Relaxed structures from a DFT study of these cases:
- an inhibitor layer of aniline (bound by aniline → C6H6N* + ½ H2) on bare Ru(0001)
- a full inhibitor layer of aniline (bound by aniline → C6H6N* + ½ H2) on bare Ru(0001)

They can include metastable forms and reference structures, such as a clean host or a free molecule. Learned potentials proposed many of the starting structures, and made any amorphous part.

A slab (C12H12N2Ru100), relaxed in r2SCAN+rVV10 with the first 50 atoms held:
126
Lattice="13.485 0 0 -6.7425 11.6784 0 0 0 25" pbc="T T F"
Ru 0 1.557 6
Ru 2.697 1.557 6
Ru 5.394 1.557 6
Ru 8.091 1.557 6
Ru 10.788 1.557 6
Ru -1.349 3.893 6
Ru 1.348 3.893 6
Ru 4.045 3.893 6
Ru 6.742 3.893 6
Ru 9.439 3.893 6
Ru -2.697 6.229 6
Ru 0 6.229 6
Ru 2.697 6.229 6
Ru 5.394 6.229 6
Ru 8.091 6.229 6
Ru -4.046 8.564 6
Ru -1.349 8.564 6
Ru 1.348 8.564 6
Ru 4.045 8.564 6
Ru 6.742 8.564 6
Ru -5.394 10.9 6
Ru -2.697 10.9 6
Ru 0 10.9 6
Ru 2.697 10.9 6
Ru 5.394 10.9 6
Ru 1.348 0.779 8.126
Ru 4.045 0.779 8.126
Ru 6.742 0.779 8.126
Ru 9.439 0.779 8.126
Ru 12.136 0.779 8.126
Ru 0 3.114 8.126
Ru 2.697 3.114 8.126
Ru 5.394 3.114 8.126
Ru 8.091 3.114 8.126
Ru 10.788 3.114 8.126
Ru -1.349 5.45 8.126
Ru 1.348 5.45 8.126
Ru 4.045 5.45 8.126
Ru 6.742 5.45 8.126
Ru 9.439 5.45 8.126
Ru -2.697 7.786 8.126
Ru 0 7.786 8.126
Ru 2.697 7.786 8.126
Ru 5.394 7.786 8.126
Ru 8.091 7.786 8.126
Ru -4.046 10.121 8.126
Ru -1.349 10.121 8.126
Ru 1.348 10.121 8.126
Ru 4.045 10.121 8.126
Ru 6.742 10.121 8.126
Ru 2.686 1.563 10.246
Ru -1.344 3.891 10.247
Ru 1.348 3.898 10.243
Ru 4.049 3.893 10.248
Ru 6.746 3.884 10.243
Ru 5.391 6.228 10.228
Ru 4.04 8.565 10.242
Ru -2.697 10.9 10.227
Ru -0.005 1.563 10.261
Ru 5.396 1.551 10.259
Ru 8.096 1.552 10.259
Ru 10.795 1.557 10.253
Ru 9.445 3.894 10.255
Ru -2.696 6.228 10.265
Ru 0.007 6.226 10.256
Ru 2.698 6.234 10.251
Ru 8.087 6.231 10.263
Ru -4.044 8.56 10.264
Ru -1.349 8.554 10.251
Ru 1.348 8.567 10.257
Ru 6.744 8.561 10.251
Ru -5.394 10.904 10.255
Ru -0.001 10.904 10.264
Ru 2.701 10.905 10.253
Ru 5.397 10.902 10.25
Ru 1.306 0.817 12.311
Ru 4.026 0.828 12.314
Ru 6.77 0.797 12.347
Ru 9.476 0.776 12.299
Ru 12.142 0.769 12.308
Ru 0.011 3.117 12.306
Ru 2.65 3.138 12.279
Ru 5.398 3.115 12.291
Ru 8.15 3.1 12.285
Ru 10.794 3.117 12.305
Ru 1.323 5.441 12.299
Ru 4.026 5.438 12.338
Ru 6.776 5.402 12.333
Ru 9.486 5.426 12.293
Ru -1.336 5.453 12.307
Ru -2.661 7.734 12.306
Ru 0.033 7.747 12.296
Ru 2.657 7.818 12.31
Ru 5.385 7.824 12.319
Ru -4.051 10.13 12.319
Ru -1.318 10.082 12.339
Ru 1.398 10.102 12.291
Ru 4.042 10.159 12.296
Ru 6.717 10.157 12.288
Ru 8.11 7.787 12.356
C 2.951 0.029 14.414
C 5.447 0.062 14.437
C 4.179 0.769 14.446
C 5.519 4.816 14.433
C 4.304 6.956 14.436
C 6.797 6.957 14.441
N 6.59 0.804 14.469
C 4.27 5.525 14.489
C 6.774 5.508 14.484
C 5.541 7.686 14.451
N 7.959 7.667 14.483
C -2.554 9.588 14.451
C -3.812 10.277 14.47
C -1.305 10.287 14.492
H 2.035 0.56 14.683
H 5.526 3.758 14.704
H 8.727 7.048 14.747
H 3.398 7.494 14.718
H -2.55 8.531 14.722
H 7.383 0.239 14.776
H -4.684 9.755 14.849
H 4.182 1.772 14.857
H 3.398 5.032 14.904
H 7.645 4.994 14.877
H 5.562 8.687 14.868
H -0.426 9.786 14.886
